Relaxed structures: In0.5625Al0.0625Ga0.375As/In0.4375Al0.5625As0.1875P0.8125 on InP(001)

Each layer is strained to the substrate's lattice, and an alloy is one quasirandom cell.

A superlattice of the two layers (Al15As28Ga7In26P20), relaxed in r2SCAN:
96
Lattice="8.3226 0 0 0 8.3226 0 0 0 34.0762" pbc="T T T"
Al 4.208 4.153 0.699
In 8.265 4.156 0.669
In 8.273 8.319 0.738
In 4.2 8.32 0.756
As 2.166 4.152 2.055
As 6.146 4.095 2.209
As 2.07 8.317 2.25
As 6.243 0.079 2.383
In 2.088 2.144 3.718
Ga 6.229 2.148 3.712
In 2.091 6.165 3.719
In 6.229 6.186 3.779
As 4.266 2.181 5.186
As 8.214 2.189 5.169
As 0.014 6.135 5.305
As 4.144 6.14 5.325
In 4.193 0.04 6.695
In 8.285 0.04 6.699
Ga 4.193 4.119 6.693
Ga 8.288 4.12 6.687
As 2.08 4.052 8.005
As 6.241 4.155 8.109
As 2.087 0.104 8.208
As 6.229 8.317 8.312
Ga 2.094 2.141 9.541
Ga 6.231 2.134 9.556
In 2.1 6.181 9.563
Ga 6.231 6.18 9.571
As 0.005 2.125 10.863
As 4.16 2.205 10.929
As 8.218 6.211 10.986
As 4.274 6.124 11.054
In 4.199 0.045 12.428
In 8.282 0.05 12.444
Al 4.193 4.12 12.476
In 8.293 4.121 12.535
As 2.084 0 13.939
As 2.207 4.158 13.91
As 6.117 4.03 14.006
As 6.234 0.126 14.058
In 6.206 6.226 15.439
In 2.125 2.08 15.498
Ga 6.198 2.092 15.521
In 2.133 6.239 15.494
As 8.228 2.118 16.905
As 4.259 2.001 17.036
As 8.306 6.207 16.959
As 4.199 6.328 17.087
Al 4.248 0.007 18.479
In 8.242 0.01 18.453
In 4.198 4.156 18.549
In 8.286 4.152 18.546
As 2.184 8.254 19.812
P 6.136 0.017 19.938
P 2.079 4.239 19.966
P 6.243 4.148 20.074
Al 2.11 6.243 21.233
Al 6.214 6.273 21.21
In 2.113 2.076 21.32
Al 6.211 2.051 21.275
P 8.309 6.355 22.407
P 4.18 6.241 22.518
P 8.202 1.98 22.587
P 4.287 2.085 22.696
Al 4.226 8.272 23.843
Al 8.255 8.272 23.829
Al 4.231 4.216 23.859
In 8.264 4.223 23.859
As 2.078 8.221 25.103
P 6.242 8.204 25.141
As 2.194 4.258 25.237
P 6.131 4.275 25.265
Al 6.215 6.275 26.548
In 2.113 2.032 26.627
In 6.208 2.046 26.553
Al 2.111 6.287 26.616
P 8.296 6.254 27.773
P 4.195 6.368 27.881
P 8.301 2.081 27.991
P 4.185 1.975 28.1
In 4.188 4.232 29.34
In 8.289 4.233 29.34
Al 4.229 8.271 29.344
In 8.251 8.264 29.359
As 2.191 8.185 30.714
P 2.078 4.292 30.759
P 6.12 8.293 30.808
P 6.237 4.182 30.851
Al 6.203 2.077 32.047
In 2.113 2.109 32.068
Al 2.111 6.198 32.15
Al 6.206 6.236 32.092
P 8.205 2.053 33.319
P 8.296 6.261 33.296
P 4.275 2.17 33.45
P 4.189 6.143 33.426
